Relaxed structures: Cmcm TaB(010) on Cmce KO(110)

6 cells of TaB(010) on 2 of KO(110), with [100] along [001]; the film is strained by +1.6% and −1.9% in the plane and +0.3% along its normal. The learned potential PET-MAD placed the film on the substrate, for up to three pairs of terminations. DFT then relaxed up to 6 Å on each side of the interface, with the rest of the substrate held and the rest of the film rigid, and the same atoms of each slab alone.

The interface (36 B, 32 K, 32 O and 36 Ta atoms), relaxed in r2SCAN+rVV10:
136
Lattice="0 6.4235 0 -9.6004 0 0 0 0 44.8" pbc="T T F"
K -5.899 5.008 6.561
K -1.098 5.008 6.561
O -8.292 5.947 6.719
O -3.492 5.947 6.719
K -4.888 1.607 7.406
K -0.088 1.607 7.406
O -7.378 0.432 7.503
O -2.578 0.432 7.503
O -5.748 3.647 8.91
O -0.948 3.647 8.91
K -8.173 4.822 9.027
K -3.373 4.822 9.027
K -7.256 1.616 9.844
K -2.456 1.616 9.844
O -4.888 2.761 9.782
O -0.088 2.761 9.782
K -5.689 4.818 11.363
K -0.889 4.818 11.363
O -8.079 5.98 11.372
O -3.279 5.98 11.372
O -7.196 0.443 12.224
O -2.396 0.443 12.224
K -9.586 1.606 12.233
K -4.786 1.606 12.233
O -5.592 3.655 13.771
O -0.792 3.655 13.771
K -8.002 4.818 13.761
K -3.202 4.818 13.761
K -7.099 1.606 14.632
K -2.299 1.606 14.632
O -9.509 2.768 14.622
O -4.708 2.768 14.622
K -5.514 4.818 16.16
K -0.714 4.818 16.16
O -7.904 5.98 16.169
O -3.104 5.98 16.169
O -7.021 0.443 17.021
O -2.221 0.443 17.021
K -9.411 1.606 17.03
K -4.611 1.606 17.03
O -5.417 3.655 18.568
O -0.617 3.655 18.568
K -7.827 4.818 18.558
K -3.027 4.818 18.558
O -9.306 2.748 19.322
K -6.882 1.603 19.397
K -2.179 1.622 19.417
O -4.55 2.786 19.451
K -0.467 4.794 20.926
K -5.335 4.827 20.954
O -7.631 5.989 20.973
O -3 5.94 21.088
K -9.278 1.543 21.497
O -6.793 0.5 21.801
O -2.062 0.468 21.764
K -4.432 1.474 22.091
O -0.027 3.521 23.078
K -2.126 4.977 23.647
K -7.776 5.128 23.618
K -1.63 1.784 23.968
K -7.659 1.921 23.981
O -3.213 3.26 25.179
O -6.342 3.6 25.211
O -9.472 1.568 25.697
Ta -6.268 3.238 26.987
Ta -3.163 3.201 26.984
Ta -9.509 0.148 27.055
Ta -9.51 3.075 27.109
Ta -6.286 6.412 27.225
Ta -3.129 6.416 27.234
B -1.494 4.793 27.846
B -4.711 1.606 27.915
B -7.93 4.802 27.857
B -4.707 4.799 27.917
B -7.852 1.616 27.957
B -1.56 1.614 27.958
B -9.507 1.587 28.925
B -6.293 1.603 28.939
B -3.123 1.605 28.941
B -9.51 4.807 28.861
B -6.312 4.786 28.915
B -3.105 4.787 28.914
Ta -7.919 3.205 29.656
Ta -4.709 3.204 29.688
Ta -1.498 3.205 29.657
Ta -7.904 6.405 29.65
Ta -4.709 6.411 29.67
Ta -1.511 6.401 29.651
Ta -9.509 1.595 31.497
Ta -6.31 1.594 31.502
Ta -3.106 1.593 31.502
Ta -9.509 4.8 31.493
Ta -6.311 4.804 31.501
Ta -3.107 4.804 31.501
B -7.909 3.198 32.228
B -4.709 3.198 32.228
B -1.508 3.198 32.228
B -7.909 6.41 32.228
B -4.709 6.41 32.228
B -1.508 6.41 32.228
B -9.509 3.198 33.282
B -6.309 3.198 33.282
B -3.109 3.198 33.282
B -9.509 6.41 33.282
B -6.309 6.41 33.282
B -3.109 6.41 33.282
Ta -7.909 1.593 34.01
Ta -4.708 1.593 34.01
Ta -1.508 1.593 34.01
Ta -7.909 4.804 34.01
Ta -4.708 4.804 34.01
Ta -1.508 4.804 34.01
Ta -9.509 3.196 35.813
Ta -6.309 3.196 35.813
Ta -3.109 3.196 35.813
Ta -9.509 6.408 35.813
Ta -6.309 6.408 35.813
Ta -3.109 6.408 35.813
B -7.911 1.591 36.568
B -4.711 1.591 36.568
B -1.51 1.591 36.568
B -7.911 4.803 36.568
B -4.711 4.803 36.568
B -1.51 4.803 36.568
B -9.512 1.589 37.549
B -6.312 1.589 37.549
B -3.112 1.589 37.549
B -9.512 4.801 37.549
B -6.312 4.801 37.549
B -3.112 4.801 37.549
Ta -7.912 3.197 38.31
Ta -4.712 3.197 38.31
Ta -1.512 3.197 38.31
Ta -7.912 6.409 38.31
Ta -4.712 6.409 38.31
Ta -1.512 6.409 38.31

The strained slab of Cmcm TaB(010) alone (36 B and 36 Ta atoms), relaxed in r2SCAN+rVV10:
72
Lattice="0 6.4235 0 -9.6004 0 0 0 0 25.6" pbc="T T F"
Ta -9.514 3.204 7.198
Ta -6.314 3.204 7.198
Ta -3.114 3.204 7.198
Ta -9.514 6.416 7.198
Ta -6.314 6.416 7.198
Ta -3.114 6.416 7.198
B -7.914 1.598 7.94
B -4.714 1.598 7.94
B -1.513 1.598 7.94
B -7.914 4.81 7.94
B -4.714 4.81 7.94
B -1.513 4.81 7.94
B -9.514 1.598 8.934
B -6.313 1.598 8.934
B -3.113 1.598 8.934
B -9.514 4.81 8.934
B -6.313 4.81 8.934
B -3.113 4.81 8.934
Ta -7.914 3.204 9.702
Ta -4.713 3.204 9.702
Ta -1.513 3.204 9.702
Ta -7.914 6.416 9.702
Ta -4.713 6.416 9.702
Ta -1.513 6.416 9.702
Ta -9.514 1.598 11.55
Ta -6.313 1.598 11.55
Ta -3.113 1.598 11.55
Ta -9.514 4.81 11.55
Ta -6.313 4.81 11.55
Ta -3.113 4.81 11.55
B -7.914 3.204 12.275
B -4.713 3.204 12.275
B -1.513 3.204 12.275
B -7.914 6.416 12.275
B -4.713 6.416 12.275
B -1.513 6.416 12.275
B -9.514 3.204 13.329
B -6.313 3.204 13.329
B -3.113 3.204 13.329
B -9.514 6.416 13.329
B -6.313 6.416 13.329
B -3.113 6.416 13.329
Ta -7.913 1.599 14.056
Ta -4.713 1.599 14.056
Ta -1.513 1.599 14.056
Ta -7.913 4.81 14.056
Ta -4.713 4.81 14.056
Ta -1.513 4.81 14.056
Ta -9.514 3.202 15.86
Ta -6.314 3.202 15.86
Ta -3.114 3.202 15.86
Ta -9.514 6.414 15.86
Ta -6.314 6.414 15.86
Ta -3.114 6.414 15.86
B -7.916 1.597 16.615
B -4.715 1.597 16.615
B -1.515 1.597 16.615
B -7.916 4.809 16.615
B -4.715 4.809 16.615
B -1.515 4.809 16.615
B -9.517 1.595 17.596
B -6.317 1.595 17.596
B -3.116 1.595 17.596
B -9.517 4.806 17.596
B -6.317 4.806 17.596
B -3.116 4.806 17.596
Ta -7.917 3.203 18.357
Ta -4.717 3.203 18.357
Ta -1.517 3.203 18.357
Ta -7.917 6.415 18.357
Ta -4.717 6.415 18.357
Ta -1.517 6.415 18.357
